Relaxed structures: amorphous SiO2/HfO2 with an oxide layer of 75% Ba and 25% Pr

Each slab has the added oxide between SiO2 below and HfO2 above. Learned potentials melted, quenched and relaxed it. DFT then relaxed only its middle, for up to 12 steps.

A slab (Ba6Hf24O105Pr2Si24), relaxed in r2SCAN:
161
Lattice="10.5 0 0 0 10.5 0 0 0 30" pbc="T T F"
O 7.487 4.775 5.354
O 4.785 4.361 5.463
O 6.222 2.207 5.626
O 2.153 3.563 5.823
O 9.976 4.324 5.787
O 9.567 6.902 5.819
Si 6.265 3.812 5.912
O 1.538 8.068 6.039
O 0.274 1.742 6.113
Si 8.825 5.439 6.117
O 9.984 9.557 6.208
O 6.051 10.086 6.186
O 8.296 1.01 6.279
Si 3.409 4.463 6.346
Si 0.625 3.317 6.357
O 2.889 5.972 6.367
O 4.306 8.141 6.443
Si 6.728 1.001 6.61
Si 10.488 8.053 6.557
Si 9.77 0.587 6.7
Si 2.859 7.511 6.807
Si 5.507 8.925 7.189
O 6.395 3.799 7.532
O 8.242 5.737 7.603
O 6.797 7.999 7.627
O 0.604 3.731 7.911
O 3.838 4.085 7.88
O 6.477 1.127 8.238
O 0.049 7.833 8.209
O 9.853 0.628 8.307
Si 7.15 6.618 8.42
O 2.609 7.785 8.391
Si 5.287 4.387 8.542
O 4.895 9.647 8.507
O 5.663 5.964 8.608
Si 5.513 0.362 9.341
Si 1.211 8.121 9.256
Si 0.873 3.351 9.396
O 1.397 1.814 9.538
Si 0.304 0.606 9.637
O 8.134 6.886 9.796
O 1.104 9.693 9.765
O 4.391 1.369 9.927
O 1.86 4.485 9.909
O 5.385 3.738 9.999
O 9.916 3.459 10.062
O 0.566 7.215 10.462
O 6.107 10.078 10.683
Si 4.666 2.623 10.937
O 3.73 5.91 10.936
Si 9.39 7.001 10.914
O 9.898 1.036 10.973
Si 9.448 2.623 11.344
Si 2.672 4.728 11.259
O 7.884 2.762 11.534
O 3.769 8.607 11.462
O 3.363 3.308 11.617
O 9.554 5.594 11.786
O 5.858 7.551 11.829
Si 5.314 9.134 11.765
Si 4.279 7.037 11.965
O 9.185 8.151 11.996
O 5.568 2.089 12.137
O 1.635 5.109 12.437
O 10.26 3.221 12.638
Si 6.769 3.025 12.781
Si 0.063 4.832 12.846
Ba 8.238 10.341 13.002
O 6.24 4.485 13.055
O 5.441 9.769 13.23
Ba 1.412 8.069 13.271
O 3.704 6.773 13.398
O 7.475 2.231 13.963
Ba 7.709 6.32 14.146
O 10.428 5.41 14.318
O 9.521 0.629 14.923
Si 5.692 9.565 14.893
O 7.137 8.831 15.003
Ba 4 4.865 15.128
O 5.705 0.523 15.498
O 1.626 8.887 15.504
Hf 8.627 2.225 15.648
O 4.684 8.585 15.7
O 8.215 4.244 15.826
O 6.068 5.793 16.292
O 5.146 3.093 16.601
O 8.899 7.189 16.556
Pr 10.12 5.276 16.839
Ba 9.957 9.458 16.755
O 2.926 6.663 16.932
Hf 2.963 8.775 16.859
O 3.426 0.282 17.143
O 7.424 1.916 17.148
O 9.944 2.695 17.18
Hf 6.667 4.154 17.31
Pr 6.639 7.763 17.289
Hf 5.206 1.165 17.383
O 1.714 4.607 18.323
O 1.617 9.091 18.435
O 5.801 9.944 18.361
O 8.357 5.165 18.453
O 5.146 4.867 18.665
Hf 3.4 5.955 18.73
O 8.904 0.262 18.856
Hf 8.893 2.235 18.853
O 4.492 7.679 18.926
Ba 2.081 1.155 19.176
O 4.538 2.028 19.237
O 7.087 3.011 19.338
O 7.302 7.828 19.661
O 0.086 2.757 19.854
O 9.853 7.756 19.89
O 2.003 6.637 20.029
Hf 5.145 9.173 20.11
Hf 5.315 3.584 20.222
Hf 1.279 4.348 20.232
Hf 8.377 6.106 20.178
Hf 1.275 8.45 20.295
Hf 8.605 9.389 20.291
O 3.363 4.511 20.616
O 3.294 9.799 20.663
O 6.771 5.131 20.848
O 10.152 5.272 20.801
O 10.48 10.053 20.835
O 6.8 10.163 20.846
O 1.555 3.595 22.419
O 5.057 3.592 22.417
O 8.552 3.594 22.416
O 1.559 8.845 22.423
O 5.053 8.843 22.416
O 8.554 8.843 22.419
O 1.555 0.873 22.615
O 5.053 0.871 22.616
O 8.555 0.87 22.613
O 1.556 6.123 22.613
O 5.055 6.12 22.611
O 8.556 6.122 22.613
Hf 3.305 5.008 22.899
Hf 6.804 5.008 22.9
Hf 10.304 5.01 22.901
Hf 3.304 10.258 22.905
Hf 6.803 10.258 22.901
Hf 10.305 10.259 22.904
Hf 1.555 2.345 24.003
Hf 5.054 2.346 24.004
Hf 8.553 2.346 24.001
Hf 1.557 7.594 24.005
Hf 5.055 7.595 24.001
Hf 8.555 7.595 24.004
O 3.303 1.199 24.43
O 6.805 1.2 24.426
O 10.304 1.2 24.428
O 3.306 3.64 24.375
O 6.805 3.642 24.377
O 10.302 3.642 24.375
O 3.306 6.447 24.426
O 6.805 6.449 24.425
O 10.306 6.449 24.428
O 3.308 8.89 24.381
O 6.802 8.891 24.376
O 10.304 8.891 24.379

A slab (Ba6Hf24O105Pr2Si24), relaxed in r2SCAN:
161
Lattice="10.5 0 0 0 10.5 0 0 0 30" pbc="T T F"
O 8.751 1.072 5.416
O 0.899 1.515 5.532
O 9.747 3.645 5.623
O 7.981 8.925 5.693
O 6.188 0.344 5.893
O 3.649 1.097 5.947
O 9.071 6.394 5.899
Si 9.928 2.061 6.003
Si 7.746 10.481 6.133
O 7.373 4.471 6.272
Si 8.949 4.845 6.405
Si 2.13 1.106 6.531
Si 8.864 7.868 6.575
Si 5.07 1.144 6.746
O 10.311 8.581 6.654
O 5.533 2.681 6.912
O 1.906 10.106 7.107
Si 6.373 3.944 7.422
O 9.815 1.931 7.632
O 8.029 0.079 7.739
O 2.064 2.247 7.664
O 5.334 5.141 7.763
Si 0.784 9.171 7.791
O 9.45 4.824 7.962
O 8.181 7.773 8.06
O 4.922 0.519 8.246
O 1.421 7.861 8.476
Si 9.256 0.728 8.571
O 7.304 3.575 8.716
O 10.433 10.126 8.803
O 3.167 4.187 8.913
Si 4.35 5.271 9.032
Si 2.384 2.801 9.128
O 3.718 6.763 9.111
Si 8.533 4.489 9.262
Si 7.917 7.453 9.578
Si 2.289 7.305 9.711
Si 4.798 0.959 9.826
O 8.104 5.891 9.895
O 3.429 1.86 9.954
O 1.094 2.889 10.02
O 6.39 7.858 9.964
O 8.61 0.618 10.107
O 9.197 3.614 10.416
O 8.932 8.413 10.397
O 5.09 5.1 10.486
O 1.41 6.192 10.471
O 5.968 1.754 10.642
O 4.494 10.14 10.648
O 2.491 8.532 10.734
Si 8.528 9.797 11.125
Si 0.055 3.295 11.182
Si 6.187 8.033 11.575
Si 3.582 9.256 11.663
O 7.114 9.353 11.905
Si 5.78 5.216 11.969
O 10.486 1.972 12.082
O 6.711 3.896 12.052
O 0.657 4.41 12.127
Si 0.958 6.039 12.064
Si 6.471 2.279 12.152
O 6.689 6.59 12.18
O 4.697 8.162 12.157
O 9.483 10.118 12.388
O 10.274 6.886 12.604
O 7.918 1.694 12.684
Ba 2.841 2.043 12.716
O 2.347 6.191 12.893
O 2.995 10.038 12.899
Si 9.426 1.142 12.993
O 4.734 5.247 13.191
O 5.437 1.912 13.306
Si 3.267 5.421 13.979
O 2.896 3.89 14.325
Ba 8.814 7.855 14.358
O 9.873 1.183 14.492
Ba 3.495 8.955 15.225
O 3.318 6.293 15.326
Pr 6.774 1.834 15.523
O 5.831 7.966 15.543
O 7.761 4.004 15.705
O 0.346 8.969 15.819
O 7.999 10.048 15.792
O 0.481 4.34 16.067
Hf 10.04 0.18 16.306
Ba 5.675 5.443 16.337
Pr 2.605 3.205 16.569
O 4.931 2.56 16.664
O 1.101 1.367 16.81
O 8.713 1.826 16.927
Hf 9.355 3.8 16.877
Hf 6.715 8.981 16.939
O 5.089 10.309 16.966
O 8.198 7.427 17.088
Ba 1.022 6.689 17.165
O 2.935 4.814 18.202
O 3.086 1.476 18.419
O 9.563 5.29 18.355
O 7.128 0.021 18.486
O 10.039 0.053 18.52
Hf 5.057 1.294 18.48
O 6.721 2.51 18.658
O 10.152 2.81 18.668
O 6.646 5.223 18.651
Hf 8 6.636 18.92
O 6.218 8.019 18.883
Hf 1.237 1.409 19.009
Hf 8.449 1.564 19.044
O 1.047 8.137 19.306
O 4.697 2.94 19.994
Hf 3.127 4.264 20.119
Ba 3.454 8.093 20.116
O 8.548 8.217 20.085
O 1.504 2.978 20.222
Hf 6.462 3.972 20.164
Hf 10.154 4.279 20.189
Hf 10.276 9.285 20.152
Hf 6.84 9.472 20.172
O 5.085 0.008 20.294
O 8.392 3.046 20.437
O 1.254 0.178 20.595
O 1.369 5.483 20.639
O 8.442 0.252 20.672
O 4.782 5.485 20.675
O 8.466 5.553 20.675
O 3.143 4.249 22.293
O 6.645 4.251 22.29
O 10.151 4.257 22.295
O 3.145 9.501 22.288
O 6.649 9.5 22.288
O 10.144 9.506 22.29
O 3.146 1.527 22.485
O 6.648 1.527 22.484
O 10.147 1.534 22.481
O 3.146 6.776 22.487
O 6.648 6.777 22.485
O 10.148 6.782 22.484
Hf 1.394 0.416 22.77
Hf 4.896 0.414 22.772
Hf 8.398 0.414 22.774
Hf 1.396 5.664 22.779
Hf 4.896 5.663 22.776
Hf 8.399 5.665 22.774
Hf 3.146 2.999 23.876
Hf 6.647 2.998 23.874
Hf 10.147 3 23.876
Hf 3.147 8.25 23.872
Hf 6.649 8.25 23.873
Hf 10.148 8.252 23.874
O 4.895 4.292 24.248
O 8.394 4.292 24.246
O 1.395 9.544 24.243
O 4.896 9.542 24.245
O 8.395 9.543 24.249
O 1.395 1.85 24.3
O 4.897 1.85 24.298
O 8.399 1.851 24.302
O 1.397 4.293 24.255
O 1.397 7.104 24.303
O 4.897 7.101 24.299
O 8.398 7.101 24.301

A slab (Ba6Hf24O105Pr2Si24), relaxed in r2SCAN:
161
Lattice="10.5 0 0 0 10.5 0 0 0 30" pbc="T T F"
O 8.5 3.417 5.058
O 6.526 1.433 5.576
Si 7.221 2.867 5.978
O 3.839 0.305 6.146
O 5.876 3.805 6.191
Si 9.366 3.855 6.448
Si 5.399 0.698 6.543
O 9.153 5.465 6.6
O 0.466 3.497 6.668
O 6.089 9.77 6.81
O 1.533 9.385 6.997
Si 2.679 0.043 7.294
O 8.234 2.994 7.33
O 3.312 3.668 7.291
O 7.688 7.738 7.388
O 1.906 1.447 7.526
Si 4.943 3.433 7.501
Si 1.785 3.06 7.593
O 5.182 1.82 7.733
Si 8.811 6.591 7.721
O 10.291 7.312 7.913
Si 6.584 8.789 7.978
Si 1.046 8.331 8.176
O 2.461 7.602 8.619
O 5.242 8.067 8.6
O 3.459 9.999 8.64
O 5.672 4.279 8.681
O 8.081 5.749 8.918
O 7.314 9.8 9.027
O 1.367 3.552 9.089
Si 3.756 8.474 9.172
O 0.505 9.265 9.39
Si 6.807 4.983 9.612
O 7.473 1.323 10.35
O 3.215 5.325 10.335
Si 2.261 3.979 10.435
Si 7.554 10.23 10.533
O 7.629 3.955 10.558
O 5.847 5.954 10.6
O 3.909 7.891 10.666
O 9.87 6.449 10.848
Si 0.031 9.643 10.913
O 3.343 2.884 10.988
Si 4.271 6.338 11.033
O 8.902 9.433 10.993
Si 7.426 2.566 11.358
O 0.125 0.666 11.521
O 1.062 4.207 11.473
O 6.468 9.69 11.592
Si 0.03 5.45 11.855
O 4.376 0.759 12.008
O 5.955 2.813 12.022
O 0.852 8.75 11.963
Si 4.37 2.359 12.157
Ba 7.89 7.126 12.309
O 8.594 2.169 12.415
O 4.178 6.386 12.667
O 1.195 6.27 12.765
Si 5.431 10.262 12.771
Si 9.996 1.34 12.899
O 9.546 4.912 12.992
O 4.561 8.94 13.05
Si 0.876 7.787 13.261
O 0.448 2.358 13.624
O 3.885 2.929 13.588
Si 3.891 7.662 13.681
O 6.137 0.344 14.037
O 2.323 8.032 14.039
O 9.5 0.277 14.051
O 10.029 7.899 14.116
Pr 1.343 4.287 14.374
Ba 8.225 3.541 14.66
O 7.391 6.288 14.703
O 4.595 7.423 15.105
Si 4.257 3.305 15.193
O 3.488 4.741 15.308
O 5.792 3.845 15.443
Si 9.44 0.097 15.708
O 0.078 5.882 15.696
Hf 8.881 7.165 15.834
Hf 5.606 5.867 15.92
O 3.807 2.056 16.089
O 8.588 9.205 16.068
O 8.564 1.361 16.327
O 0.348 0.009 16.509
O 0.953 3.438 16.532
Ba 5.742 10.092 16.476
Ba 2.277 7.798 16.783
O 8.661 4.235 17.116
O 7.054 6.692 17.109
Pr 1.987 1.562 17.539
Hf 0.161 4.957 17.51
O 4.428 6.142 17.492
O 9.517 6.916 17.766
Hf 8.099 2.451 18.054
O 2.961 9.818 18.105
O 6.67 1.061 18.274
O 1.696 5.897 18.409
O 6.746 3.944 18.709
Hf 7.826 5.817 18.752
O 3.023 3.695 18.922
O 9.883 2.088 18.976
O 6.155 9.178 19.084
Ba 9.358 9.569 19.061
Hf 3.689 5.686 19.211
O 9.643 4.829 19.384
O 2.3 1.129 19.931
O 5.915 6.112 19.855
O 3.154 7.496 19.893
O 8.202 7.326 20.082
Hf 2.86 9.543 20.076
Hf 6.261 0.499 20.185
O 7.699 2.1 20.363
O 4.94 2.038 20.513
Hf 2.937 2.816 20.649
Hf 9.637 3.26 20.633
Hf 6.194 3.701 20.613
Hf 6.397 7.985 20.604
Ba 0.487 6.816 20.728
O 1.02 9.354 20.823
O 1.03 3.918 21.109
O 4.312 4.493 21.086
O 4.66 9.758 21.09
O 7.64 9.767 21.11
O 7.999 4.469 21.2
O 2.72 3.05 22.771
O 6.216 3.053 22.773
O 9.722 3.057 22.769
O 2.721 8.301 22.762
O 6.221 8.305 22.766
O 9.721 8.307 22.77
O 2.722 0.328 22.964
O 6.223 0.332 22.959
O 9.722 0.333 22.956
O 2.721 5.575 22.958
O 6.222 5.58 22.961
O 9.72 5.584 22.967
Hf 0.971 9.715 23.248
Hf 4.473 9.714 23.248
Hf 7.972 9.716 23.249
Hf 0.968 4.465 23.253
Hf 4.471 4.46 23.252
Hf 7.972 4.467 23.254
Hf 2.722 7.049 24.346
Hf 6.222 7.051 24.349
Hf 2.722 1.798 24.355
Hf 6.222 1.798 24.354
Hf 9.723 1.8 24.351
Hf 9.722 7.054 24.355
O 0.968 3.092 24.727
O 4.467 3.094 24.731
O 7.973 3.092 24.724
O 0.974 8.344 24.721
O 4.471 8.343 24.72
O 7.971 8.345 24.722
O 0.97 0.65 24.777
O 4.474 0.651 24.776
O 7.973 0.65 24.777
O 0.973 5.903 24.778
O 4.471 5.902 24.772
O 7.969 5.904 24.783

A slab (Ba6Hf24O105Pr2Si24), relaxed in r2SCAN:
161
Lattice="10.5 0 0 0 10.5 0 0 0 30" pbc="T T F"
O 8.848 3.365 5.441
O 1.021 2.878 5.462
O 9.662 0.844 5.592
O 3.728 3.622 5.627
O 1.872 5.429 5.648
O 8.934 8.699 5.589
O 8.555 5.945 5.671
O 5.6 1.878 5.93
O 6.349 4.383 5.923
Si 10.038 2.383 5.981
Si 2.183 3.877 6.057
Si 7.954 4.515 6.188
O 3.03 7.819 6.276
Si 8.817 10.15 6.324
Si 5.149 3.364 6.375
Si 9.135 7.288 6.39
O 4.617 9.996 6.444
O 7.244 10.468 6.44
Si 1.817 6.752 6.603
O 0.26 7.228 6.568
Si 5.798 0.552 6.82
Si 4.233 8.568 7.11
O 5.679 7.827 7.305
O 10.024 2.492 7.609
O 2.139 3.711 7.678
O 8.223 7.359 7.749
O 8.171 4.303 7.803
O 9.385 9.998 7.825
O 4.959 3.397 8.003
O 2.187 6.271 8.115
O 5.723 0.973 8.402
Si 6.803 7.678 8.475
Si 9.48 3.697 8.551
O 3.749 8.803 8.624
O 1.15 9.013 8.622
O 0.044 4.913 8.654
Si 1.66 4.864 8.71
Si 10.202 9.527 9.106
Si 5.208 2.33 9.187
O 6.381 6.492 9.447
O 6.928 8.965 9.496
Si 2.486 8.992 9.565
O 10.417 0.461 9.891
O 9.236 2.897 9.973
O 3.853 2.458 10.09
O 2.174 4.494 10.183
O 9.377 8.663 10.181
O 6.391 2.484 10.319
O 2.785 10.378 10.328
O 4.823 4.804 10.382
Si 9.483 1.461 10.723
O 2.36 7.826 10.673
O 7.956 0.493 10.828
Si 7.926 9.171 10.763
Si 3.581 3.915 10.85
Si 5.769 6.017 10.88
Si 6.534 1.333 11.44
O 5.221 0.406 11.469
O 4.739 7.088 11.581
Si 3.591 0.14 11.712
O 6.942 5.679 11.871
Si 3.318 7.704 11.994
O 9.97 1.613 12.221
O 7.754 8.739 12.256
O 3.364 3.907 12.412
O 2.82 1.176 12.618
O 3.592 9.213 12.551
O 7.015 1.773 12.882
Pr 1.298 3.066 12.951
O 0.256 5.263 13.071
O 2.491 6.856 13.082
Pr 8.483 6.013 13.449
Si 1.001 6.575 13.721
O 10.405 7.75 13.67
Ba 9.378 10.063 13.939
O 7.748 3.979 14.192
Si 7.113 2.533 14.363
Ba 3.479 0.672 15.014
O 1.845 2.763 15.033
O 5.635 2.372 15.084
O 8.037 1.562 15.332
O 1.368 6.174 15.268
Ba 3.666 4.645 15.736
O 8.839 6.175 15.934
O 3.291 8.814 16.21
O 0.922 10.489 16.234
O 5.927 10.156 16.447
O 5.85 6.754 16.554
Ba 10.287 2.282 16.742
Hf 0.142 6.022 16.858
Hf 6.441 1.631 16.971
O 6.803 3.708 17.069
Hf 5.075 8.529 17.145
Hf 7.296 5.514 17.335
O 1.36 4.46 17.366
Hf 1.788 9.305 17.472
O 0.591 7.725 17.761
O 4.801 1.686 18.104
O 7.945 1.371 18.329
O 9.25 5.302 18.26
O 3.873 4.92 18.624
O 3.59 8.899 18.722
O 6.196 8.519 18.863
Hf 2.166 3.954 19.153
Ba 8.655 9.001 19.158
O 0.859 10.153 19.201
O 6.741 5.719 19.258
O 0.153 2.799 19.36
O 2.464 1.939 19.527
O 1.074 5.331 20.021
Hf 4.488 1.761 20.081
Hf 7.619 1.8 20.248
O 6.076 3.144 20.172
Hf 5.127 5.112 20.194
Hf 9.605 5.131 20.209
O 6.171 0.359 20.339
Hf 4.927 8.968 20.292
Hf 0.679 1.263 20.366
Ba 1.485 7.794 20.465
O 9.178 0.434 20.766
O 3.679 3.637 20.849
O 4.196 7.041 20.796
O 9.238 6.979 20.772
O 8.713 3.481 20.896
O 3.674 10.49 20.89
O 5.173 1.789 22.479
O 10.42 1.786 22.459
O 5.17 5.287 22.478
O 10.42 5.281 22.463
O 5.173 8.783 22.477
O 10.42 8.786 22.461
O 2.644 1.785 22.666
O 7.891 1.782 22.663
O 2.646 5.281 22.669
O 7.891 5.283 22.656
O 2.647 8.786 22.668
O 7.892 8.782 22.653
Hf 9.009 0.032 22.94
Hf 9.009 3.533 22.941
Hf 9.011 7.032 22.941
Hf 3.761 0.036 22.961
Hf 3.762 3.533 22.964
Hf 3.763 7.034 22.962
Hf 1.168 1.782 24.049
Hf 1.172 8.784 24.049
Hf 6.427 1.781 24.06
Hf 1.172 5.28 24.051
Hf 6.428 5.282 24.058
Hf 6.429 8.78 24.056
O 5.132 0.036 24.433
O 10.376 0.038 24.415
O 5.133 3.537 24.438
O 10.377 3.532 24.416
O 5.132 7.034 24.437
O 10.379 7.034 24.415
O 2.317 0.033 24.482
O 7.575 0.027 24.474
O 2.32 3.53 24.485
O 7.576 3.534 24.474
O 2.318 7.033 24.478
O 7.576 7.033 24.472

A slab (Ba6Hf24O105Pr2Si24), relaxed in r2SCAN:
161
Lattice="10.5 0 0 0 10.5 0 0 0 30" pbc="T T F"
O 0.058 4.29 5.503
O 0.013 8.662 5.495
O 9.067 2.102 5.612
O 8.322 10.027 5.574
O 1.52 6.485 5.746
O 8.272 7.332 5.769
O 2.578 8.879 5.835
O 6.614 1.457 5.893
O 2.605 4.09 5.868
O 8.034 4.657 5.965
Si 9.034 8.709 6.145
Si 8.101 0.973 6.248
Si 9.26 3.594 6.172
Si 1.323 4.971 6.243
Si 1.286 8.006 6.223
O 4.821 10.1 6.258
O 4.25 2.17 6.352
O 4.728 7.453 6.389
Si 5.319 1.043 6.748
O 4.949 4.838 6.691
Si 3.943 8.838 6.685
Si 3.852 3.66 6.781
Si 8.076 6.075 6.772
Si 5.199 6.271 7.395
O 6.773 6.34 7.656
O 9.481 3.463 7.789
O 1.049 8.034 7.836
O 9.126 8.83 7.769
O 8.233 0.871 7.871
O 1.112 4.947 7.871
O 9.29 6.03 7.854
O 5.707 0.946 8.339
O 3.523 3.583 8.341
O 3.565 8.89 8.264
Si 10.117 4.784 8.493
O 4.507 6.543 8.842
Si 10.39 8.672 8.772
Si 7.152 0.854 9.09
O 1.491 1.993 9.117
O 0.322 10.148 9.309
Si 3.816 7.864 9.534
Si 2.735 2.954 9.585
O 7.37 2.228 9.938
O 9.944 7.807 10.049
Si 0.661 0.993 10.117
O 10.065 4.537 10.055
O 7.355 10.106 10.081
O 2.383 7.643 10.226
O 2.139 4.149 10.481
O 3.752 2.147 10.553
O 9.816 1.699 10.728
O 4.93 8.096 10.732
Si 8.36 2.34 11.25
Si 0.736 4.433 11.22
Ba 6.626 5.759 11.163
O 1.718 0.711 11.347
O 4.26 10.327 11.496
Si 3.303 1.107 11.739
O 0.777 5.963 11.693
Si 1.881 7.145 11.713
Si 9.795 8.004 11.684
Si 7.73 10.128 11.674
O 8.119 3.715 12
O 9.169 9.497 11.953
Si 4.979 9.03 12.116
O 8.764 6.91 12.224
O 7.778 1.142 12.252
O 0.825 8.266 12.277
O 6.585 9.28 12.415
O 0.352 3.575 12.48
O 3.137 6.588 12.452
O 3.411 1.569 13.245
O 5.777 5.573 13.434
O 4.507 8.51 13.536
Pr 9.367 5.101 13.766
Ba 0.734 1.374 13.865
Hf 4.147 6.411 14.195
Ba 5.598 2.888 14.486
O 3.44 4.526 14.775
O 9.448 6.95 15.126
O 2.391 7.222 15.335
Ba 7.112 8.571 15.411
O 0.383 9.665 15.362
O 0.777 4.06 15.458
O 8.265 4.163 15.532
O 9.682 1.648 15.766
Ba 3.471 10.154 15.822
Si 2.405 3.908 15.903
O 4.959 7.088 15.927
O 5.863 0.629 16.047
Hf 0.482 7.771 15.986
O 2.686 2.334 16.204
Hf 9.726 3.465 16.685
Hf 10.158 0.203 17.088
Hf 3.329 6.702 17.239
O 2.688 4.731 17.259
O 8.117 10.119 17.377
O 1.619 0.033 17.543
O 10.045 8.613 17.633
O 1.397 7.109 17.729
Hf 6.458 0.742 17.951
O 7.664 2.456 17.965
Ba 7.117 5.195 17.995
O 10.464 2.172 18.231
O 9.796 4.836 18.174
O 3.342 8.574 18.169
O 4.798 6.088 18.464
O 4.547 0.678 18.688
Pr 2.414 1.897 18.775
O 6.265 9.154 18.808
Hf 1.286 8.887 18.96
O 8.454 7.151 19.295
Hf 8.437 9.159 19.261
O 10.093 10.332 19.273
Hf 8.915 2.229 19.586
Hf 4.455 9.265 19.702
O 7.547 0.583 19.906
Hf 9.976 5.976 19.913
O 6.025 4.075 20.07
O 2.388 10.296 20.073
O 2.987 3.993 20.196
Hf 4.485 5.311 20.203
O 0.785 7.496 20.304
O 8.662 4.059 20.454
O 3.645 7.257 20.732
O 9.151 1.58 21.422
O 1.252 2.058 21.397
O 0.825 5.272 21.564
O 4.34 10.03 21.551
O 9.126 6.414 21.7
O 5.71 5.628 21.816
O 9.299 9.245 21.756
O 6.614 9.002 21.897
Hf 2.503 0.451 22.097
Hf 2.217 3.797 22.062
Hf 7.201 4.109 22.083
Hf 7.643 0.348 22.165
O 6.506 2.188 22.238
Hf 2.109 7.058 22.319
O 1.651 9.027 22.434
O 3.53 2.347 22.589
Hf 7.781 7.531 22.845
Hf 10.201 2.033 23.008
O 8.834 3.528 23.129
O 3.145 5.253 23.068
Hf 9.989 5.341 23.225
Hf 4.989 9.168 23.3
O 7.711 5.604 23.531
O 3.692 7.581 23.526
Hf 10.374 9.311 23.466
O 1.022 0.583 23.618
Hf 4.999 5.841 23.631
O 9.023 0.489 23.673
Hf 5.116 1.938 23.671
O 0.797 3.721 23.65
O 0.573 7.001 23.711
O 3.794 0.23 23.83
O 6.307 0.248 23.791
O 5.447 3.888 24.145
O 6.078 7.554 24.064
O 8.84 8.289 24.238

A slab (Ba6Hf24O105Pr2Si24), relaxed in r2SCAN:
161
Lattice="10.5 0 0 0 10.5 0 0 0 30" pbc="T T F"
O 4.976 3.59 5.471
O 7.311 4.863 5.523
O 5.118 6.359 5.532
O 6.064 8.851 5.583
O 5.819 0.955 5.673
O 8.28 0.032 5.804
O 0.345 1.408 5.85
O 8.697 2.614 5.777
O 3.318 1.573 5.95
Si 5.746 4.946 5.988
Si 4.845 2.131 6.223
O 3.46 8.271 6.186
Si 6.719 10.214 6.208
Si 8.514 4.124 6.335
O 9.864 5.05 6.281
Si 5.002 7.804 6.261
Si 9.296 1.217 6.353
Si 1.825 1.175 6.527
O 1.703 10.051 6.533
O 1.164 7.209 6.738
Si 2.095 8.552 7.013
Si 0.31 5.913 7.312
O 5.679 4.941 7.62
O 5.481 2.404 7.733
O 1.847 2.175 7.816
O 7.958 3.794 7.832
O 6.62 9.999 7.846
O 5.318 7.782 7.861
O 9.252 0.925 7.983
O 1.253 4.799 8.045
Si 6.4 3.652 8.304
O 9.771 6.56 8.338
O 2.117 8.838 8.612
Si 1.799 3.466 8.794
Si 5.643 9.071 8.794
O 8.858 8.914 9.012
O 4.357 10.012 9.112
Si 8.942 0.04 9.316
O 3.277 3.349 9.525
Si 9.504 7.521 9.62
Si 2.86 9.808 9.677
O 6.337 3.673 9.889
O 2.382 0.804 9.959
O 7.598 0.543 10.098
O 1.072 3.034 10.224
O 6.058 8.45 10.225
O 10.142 0.314 10.396
O 8.47 6.683 10.507
Si 2.578 2.258 10.584
O 0.336 7.703 10.565
O 2.563 9.046 11.043
Si 6.332 3.708 11.501
Si 7.259 0.71 11.692
Si 1.263 8.379 11.73
Si 5.902 8.544 11.847
Si 10.151 0.387 12.042
O 6.817 2.226 11.995
O 7.378 4.844 11.989
Si 8.086 6.323 12.048
O 3.126 2.198 12.056
O 4.908 4.056 12.149
O 6.164 10.123 12.183
O 7.021 7.512 12.444
O 8.601 0.372 12.52
O 4.537 8.114 12.542
O 0.356 9.481 12.53
Ba 0.458 4.27 12.562
O 0.377 1.595 12.791
O 1.93 7.394 12.829
Si 3.826 3.296 13.138
O 9.281 6.177 13.079
O 2.646 4.288 13.571
Si 3.321 7.995 13.696
O 2.882 9.458 14.229
O 4.494 2.562 14.37
O 3.771 6.971 14.803
Pr 1.212 0.662 14.96
Ba 6.489 7.293 15.188
Ba 0.242 7.394 15.185
O 8.629 8.638 15.242
Ba 4.608 0.581 15.942
Ba 3.463 4.66 16.09
O 10.029 1.599 16.229
Ba 8.407 3.632 16.292
O 2.2 2.057 16.536
O 0.987 5.283 16.588
O 0.587 9.4 16.648
O 6.163 9.206 16.741
Pr 8.512 10.246 16.722
O 6.853 1.631 16.949
O 6.566 5.494 16.86
Hf 0.975 1.841 18.075
O 2.141 0.106 18.437
O 9.983 7.189 18.407
O 2.042 7.329 18.424
O 10.36 3.634 18.504
O 4.947 3.682 18.543
Hf 0.803 5.617 18.493
O 4.77 7.132 18.514
O 4.841 0.335 18.569
O 10.093 0.326 18.572
O 7.529 3.7 18.584
Hf 0.903 9.008 18.636
Hf 5.902 8.93 18.663
Hf 6.278 1.982 18.833
Hf 6.272 5.503 18.808
O 7.436 10.241 19.049
O 7.263 7.48 19.057
O 2.395 2.249 19.623
O 2.458 5.224 19.645
Hf 3.432 0.268 20.016
Hf 3.433 7.203 19.997
Hf 3.694 3.697 20.128
Hf 8.937 3.678 20.079
Hf 8.885 7.07 20.125
Hf 8.949 0.382 20.201
O 7.672 1.984 20.311
O 7.726 5.392 20.306
O 2.32 8.981 20.285
O 10.222 5.478 20.488
O 4.834 8.974 20.497
O 9.909 8.953 20.477
O 4.859 1.948 20.586
O 10.171 1.999 20.628
O 4.87 5.485 20.568
O 3.705 0.229 22.22
O 8.953 0.228 22.219
O 3.705 3.72 22.228
O 8.956 3.716 22.227
O 3.707 7.213 22.223
O 8.955 7.218 22.223
O 0.978 0.22 22.416
O 6.227 0.214 22.42
O 0.98 3.718 22.426
O 6.231 3.715 22.417
O 0.977 7.215 22.42
O 6.229 7.211 22.424
Hf 5.112 1.965 22.709
Hf 10.362 1.968 22.711
Hf 5.112 5.462 22.714
Hf 10.364 5.465 22.715
Hf 5.118 8.963 22.71
Hf 10.365 8.968 22.707
Hf 2.449 0.22 23.804
Hf 7.7 0.217 23.805
Hf 2.449 3.716 23.814
Hf 7.695 3.712 23.809
Hf 2.45 7.215 23.805
Hf 7.7 7.212 23.808
O 1.296 1.965 24.238
O 3.738 1.968 24.182
O 6.545 1.965 24.234
O 8.987 1.965 24.184
O 1.299 5.469 24.24
O 3.74 5.467 24.186
O 6.548 5.461 24.239
O 8.988 5.467 24.183
O 1.303 8.968 24.229
O 3.742 8.969 24.175
O 6.553 8.963 24.235
O 8.992 8.969 24.176
